Relaxed structures from a DFT study of these cases:
- Mo (Im-3m)
- pseudomorphic Mo on bare TaC(100)

They can include metastable forms and reference structures, such as a clean host or a free molecule. Learned potentials proposed many of the starting structures, and made any amorphous part.

Whole layers (C8MoTa8), relaxed in r2SCAN+rVV10 with the first 4 atoms held:
17
Lattice="2.6203 -1.7468 0 1.7468 2.6203 0 0 0 37.6" pbc="T T F"
Ta 0 0 2
C 2.184 0.437 2
C 0 0 4.227
Ta 2.184 0.437 4.227
Ta 0 0 6.436
C 2.184 0.437 6.457
C 0 0 8.649
Ta 2.184 0.437 8.708
Ta 0 0 10.887
C 2.184 0.437 10.902
C 0 0 13.131
Ta 2.184 0.437 13.087
C 2.184 0.437 15.343
Ta 0 0 15.378
C 0 0 17.533
Ta 2.184 0.437 17.55
Mo 0 0 19.503

Whole layers (C8MoTa8, net moment 2.9 μB), relaxed in r2SCAN+rVV10 with the first 4 atoms held:
17
Lattice="2.6203 -1.7468 0 1.7468 2.6203 0 0 0 37.6" pbc="T T F"
Ta 0 0 2
C 2.184 0.437 2
C 0 0 4.227
Ta 2.184 0.437 4.227
Ta 0 0 6.458
C 2.184 0.437 6.453
C 0 0 8.661
Ta 2.184 0.437 8.701
Ta 0 0 10.887
C 2.184 0.437 10.92
C 0 0 13.127
Ta 2.184 0.437 13.127
Ta 0 0 15.346
C 2.184 0.437 15.384
C 0 0 17.626
Ta 2.184 0.437 17.555
Mo 2.184 0.437 20.374

Whole layers (C8MoTa8), relaxed in r2SCAN+rVV10 with the first 4 atoms held:
17
Lattice="2.6203 -1.7468 0 1.7468 2.6203 0 0 0 37.6" pbc="T T F"
Ta 0 0 2
C 2.184 0.437 2
C 0 0 4.227
Ta 2.184 0.437 4.227
Ta 0 0 6.461
C 2.183 0.437 6.452
C 2.62 -1.747 8.662
Ta 2.183 0.437 8.705
Ta 2.62 -1.747 10.878
C 2.183 0.437 10.923
C 2.62 -1.747 13.141
Ta 2.183 0.437 13.141
C 2.183 0.437 15.318
Ta 2.62 -1.747 15.369
Ta 2.184 0.437 17.483
C 0 0 17.94
Mo 1.311 -0.874 19.556

Whole layers (C8MoTa8), relaxed in PBEsol with the first 4 atoms held:
17
Lattice="2.6203 -1.7468 0 1.7468 2.6203 0 0 0 37.6" pbc="T T F"
Ta 0 0 2
C 2.184 0.437 2
C 0 0 4.227
Ta 2.184 0.437 4.227
Ta 0 0 6.426
C 2.184 0.437 6.444
C 0 0 8.631
Ta 2.184 0.437 8.68
Ta 0 0 10.858
C 2.184 0.437 10.871
C 0 0 13.088
Ta 2.184 0.437 13.054
Ta 0 0 15.318
C 2.184 0.437 15.295
C 0 0 17.479
Ta 2.184 0.437 17.481
Mo 0 0 19.432

Whole layers (C8MoTa8), relaxed in rev-vdW-DF2 with the first 4 atoms held:
17
Lattice="2.6203 -1.7468 0 1.7468 2.6203 0 0 0 37.6" pbc="T T F"
Ta 0 0 2
C 2.184 0.437 2
C 0 0 4.227
Ta 2.184 0.437 4.227
Ta 0 0 6.442
C 2.184 0.437 6.464
C 0 0 8.663
Ta 2.184 0.437 8.717
Ta 0 0 10.908
C 2.184 0.437 10.92
Ta 2.184 0.437 13.115
C 0 0 13.155
Ta 0 0 15.402
C 2.184 0.437 15.375
C 0 0 17.574
Ta 2.184 0.437 17.582
Mo 0 0 19.55

Whole layers (C8MoTa8), relaxed in RPBE with the first 4 atoms held:
17
Lattice="2.6203 -1.7468 0 1.7468 2.6203 0 0 0 37.6" pbc="T T F"
Ta 0 0 2
C 2.184 0.437 2
C 0 0 4.227
Ta 2.184 0.437 4.227
Ta 0 0 6.463
C 2.184 0.437 6.489
C 0 0 8.705
Ta 2.184 0.437 8.767
Ta 0 0 10.973
C 2.184 0.437 10.986
C 0 0 13.244
Ta 2.184 0.437 13.197
Ta 0 0 15.516
C 2.184 0.437 15.482
C 0 0 17.708
Ta 2.184 0.437 17.708
Mo 0 0 19.696

Whole layers (C8Mo2Ta8, net moment 0.4 μB), relaxed in r2SCAN+rVV10 with the first 4 atoms held:
18
Lattice="2.6203 -1.7468 0 1.7468 2.6203 0 0 0 37.6" pbc="T T F"
Ta 0 0 2
C 2.184 0.437 2
C 0 0 4.227
Ta 2.184 0.437 4.227
Ta 0 0 6.43
C 2.184 0.436 6.457
C 0.001 0 8.645
Ta 2.184 0.436 8.705
Ta 0.001 0 10.892
C 2.184 0.436 10.889
C 0.001 -0.001 13.131
Ta 2.184 0.436 13.068
Ta 0.001 -0.001 15.348
C 2.185 0.436 15.342
C 0.001 -0.001 17.506
Ta 2.185 0.436 17.561
Mo 0.001 -0.001 19.611
Mo 2.185 0.436 20.92

Whole layers (C8Mo2Ta8, net moment 1 μB), relaxed in r2SCAN+rVV10 with the first 4 atoms held:
18
Lattice="2.6203 -1.7468 0 1.7468 2.6203 0 0 0 37.6" pbc="T T F"
Ta 0 0 2
C 2.184 0.437 2
C 0 0 4.227
Ta 2.184 0.437 4.227
Ta 2.62 -1.747 6.466
C 2.183 0.437 6.453
C 2.62 -1.746 8.663
Ta 2.183 0.437 8.706
Ta 2.619 -1.746 10.876
C 2.183 0.437 10.931
C 2.619 -1.746 13.136
Ta 2.182 0.438 13.151
C 2.182 0.438 15.343
Ta 2.619 -1.746 15.368
Ta 2.182 0.438 17.461
C 2.619 -1.746 17.803
Mo 3.492 -0.435 19.85
Mo 1.313 -0.875 21.183

Whole layers (C8Mo2Ta8), relaxed in PBEsol with the first 4 atoms held:
18
Lattice="2.6203 -1.7468 0 1.7468 2.6203 0 0 0 37.6" pbc="T T F"
Ta 0 0 2
C 2.184 0.437 2
C 0 0 4.227
Ta 2.184 0.437 4.227
Ta 0 0 6.422
C 2.184 0.437 6.443
C 0 0 8.627
Ta 2.184 0.437 8.676
Ta 0 0 10.86
C 2.184 0.437 10.861
Ta 2.184 0.437 13.04
C 0 0 13.087
Ta 0 0 15.295
C 2.184 0.437 15.292
C 0 0 17.457
Ta 2.184 0.437 17.488
Mo 0 0 19.541
Mo 2.184 0.437 20.831

Whole layers (C8Mo2Ta8), relaxed in rev-vdW-DF2 with the first 4 atoms held:
18
Lattice="2.6203 -1.7468 0 1.7468 2.6203 0 0 0 37.6" pbc="T T F"
Ta 0 0 2
C 2.184 0.437 2
C 0 0 4.227
Ta 2.184 0.437 4.227
Ta 0 0 6.438
C 2.184 0.437 6.463
C 0 0 8.659
Ta 2.184 0.437 8.714
Ta 0 0 10.911
C 2.184 0.437 10.909
Ta 2.184 0.437 13.1
C 0 0 13.155
Ta 0 0 15.378
C 2.184 0.437 15.372
C 0 0 17.55
Ta 2.184 0.437 17.59
Mo 0 0 19.656
Mo 2.184 0.437 20.977

Whole layers (C8Mo2Ta8), relaxed in RPBE with the first 4 atoms held:
18
Lattice="2.6203 -1.7468 0 1.7468 2.6203 0 0 0 37.6" pbc="T T F"
Ta 0 0 2
C 2.184 0.437 2
C 0 0 4.227
Ta 2.184 0.437 4.227
Ta 0 0 6.458
C 2.184 0.437 6.49
C 0 0 8.703
Ta 2.184 0.437 8.764
Ta 0 0 10.978
C 2.184 0.437 10.977
C 0 0 13.246
Ta 2.184 0.437 13.182
Ta 0 0 15.493
C 2.184 0.437 15.481
C 0 0 17.685
Ta 2.184 0.437 17.719
Mo 0 0 19.811
Mo 2.184 0.437 21.163

Whole layers (C8Mo3Ta8, net moment 1.1 μB), relaxed in r2SCAN+rVV10 with the first 4 atoms held:
19
Lattice="2.6203 -1.7468 0 1.7468 2.6203 0 0 0 37.6" pbc="T T F"
Ta 0 0 2
C 2.184 0.437 2
C 0 0 4.227
Ta 2.184 0.437 4.227
Ta 0 0 6.429
C 2.184 0.437 6.458
C 0 0.001 8.645
Ta 2.184 0.437 8.707
Ta 0.001 0.001 10.893
C 2.184 0.437 10.893
C 0.001 0.001 13.132
Ta 2.184 0.438 13.072
C 2.184 0.438 15.346
Ta 0.001 0.001 15.364
C 0.001 0.001 17.5
Ta 2.184 0.438 17.587
Mo 0.001 0.001 19.578
Mo 2.184 0.437 21.114
Mo 0.001 0.001 22.547

Whole layers (C8Mo3Ta8), relaxed in PBEsol with the first 4 atoms held:
19
Lattice="2.6203 -1.7468 0 1.7468 2.6203 0 0 0 37.6" pbc="T T F"
Ta 0 0 2
C 2.184 0.437 2
C 0 0 4.227
Ta 2.184 0.437 4.227
Ta 0 0 6.422
C 2.183 0.437 6.444
C 2.62 -1.747 8.628
Ta 2.183 0.437 8.679
Ta 2.619 -1.747 10.862
C 2.183 0.437 10.865
Ta 2.182 0.437 13.044
C 4.366 0.874 13.089
C 2.182 0.437 15.297
Ta 4.366 0.874 15.308
Ta 2.182 0.437 17.512
C 4.365 0.874 17.453
Mo 4.365 0.874 19.509
Mo 2.181 0.437 21.037
Mo 4.365 0.874 22.44

Whole layers (C8Mo3Ta8), relaxed in rev-vdW-DF2 with the first 4 atoms held:
19
Lattice="2.6203 -1.7468 0 1.7468 2.6203 0 0 0 37.6" pbc="T T F"
Ta 0 0 2
C 2.184 0.437 2
C 0 0 4.227
Ta 2.184 0.437 4.227
Ta 0 0 6.438
C 2.183 0.437 6.464
C 2.62 -1.747 8.66
Ta 2.183 0.437 8.716
Ta 2.62 -1.747 10.912
C 2.183 0.437 10.914
Ta 2.183 0.437 13.105
C 2.62 -1.746 13.156
Ta 2.62 -1.746 15.393
C 2.183 0.437 15.378
C 2.619 -1.746 17.547
Ta 2.183 0.437 17.615
Mo 2.619 -1.746 19.622
Mo 2.182 0.437 21.169
Mo 2.619 -1.746 22.598

Whole layers (C8Mo3Ta8), relaxed in RPBE with the first 4 atoms held:
19
Lattice="2.6203 -1.7468 0 1.7468 2.6203 0 0 0 37.6" pbc="T T F"
Ta 0 0 2
C 2.184 0.437 2
C 0 0 4.227
Ta 2.184 0.437 4.227
Ta 2.62 -1.746 6.458
C 2.183 0.437 6.49
C 2.619 -1.746 8.703
Ta 2.182 0.438 8.766
Ta 2.618 -1.746 10.978
C 2.182 0.438 10.98
C 2.618 -1.745 13.245
Ta 2.181 0.438 13.187
Ta 2.617 -1.745 15.508
C 2.18 0.439 15.485
C 2.616 -1.744 17.681
Ta 2.18 0.439 17.738
Mo 2.615 -1.743 19.772
Mo 2.178 0.44 21.35
Mo 2.615 -1.743 22.801
